Computed properties of LiCuHfBr6 (R3)

LiCuHfBr6 was built from Cu2HfBr6 (R-3; itself a constructed crystal) by replacing 50% of the Cu by Li in an ordered pattern.

r2SCAN: meta-GGA DFT (our DFT code), gave the structure
HSE06: hybrid DFT (Quantum ESPRESSO), at the r2SCAN geometry
PBEsol: plane-wave DFT (VASP), relaxed for itself

Computing times, on virtual CPUs of a shared AMD EPYC server
Method | k-points | One run
r2SCAN (our DFT code) | 5×5×5 | 84 s on 1 CPU
PBEsol (VASP) | 5×5×5 | not given
SCAN (GPAW) | 5×5×5 | not given
OFR2 (VASP) | 5×5×5 | not given
HSE06 (Quantum ESPRESSO) | 3×3×3 | not given
RS-DDH (VASP) | 3×3×3 | not given
One run is the wall time to compute the 9-atom cell from scratch, at fixed geometry with those k-points, plus any analysis of its bands, orbitals and charges, which differs between methods. One run of RS-DDH (VASP) leaves out the run for its permittivity.

An atom moved by 1.6 Å as the cell relaxed, so its bonds may not be those that it was built with. The HSE06 k-mesh misses a band edge, which was reached by a step of 0.14 eV along the r2SCAN bands. The formation energy's elemental references include the Br2 molecule.

The crystal is trigonal (R3). Its primitive cell in POSCAR format:
LiCuHfBr6
1.0
3.3663 1.9436 6.468
-3.3663 1.9436 6.468
0 -3.8871 6.468
Li Cu Br Hf
1 1 6 1
Direct
0.6577 0.6577 0.6577
0.3959 0.3959 0.3959
0.39 0.7648 0.0633
0.5985 0.239 0.9065
0.7648 0.0633 0.39
0.239 0.9065 0.5985
0.0633 0.39 0.7648
0.9065 0.5985 0.239
0.9845 0.9845 0.9845

At 0 K, r2SCAN finds no imaginary vibration at the zone centre.

Method | Band gap (eV) | Formation energy (eV/atom) | Volume per atom (Å³) | Mean static permittivity
r2SCAN | 2.10 | −1.472 | 28.21 | 7.5
HSE06 | 3.07 | n/a | n/a | n/a
PBEsol | 1.87 | −1.316 | 27.19 | 7.9

In r2SCAN the gap is indirect; the valence edge is mainly Cu d and Br p; the conduction edge is mainly Hf d. The machine-learned potential SevenNet-0 disagrees on the volume per atom, giving 31.56 Å³. The hybrid RS-DDH in the program VASP disagrees on the band gap, giving 4.15 eV. Local-orbital PBEsol in the program SIESTA has no result, as it relaxes the crystal to another structure.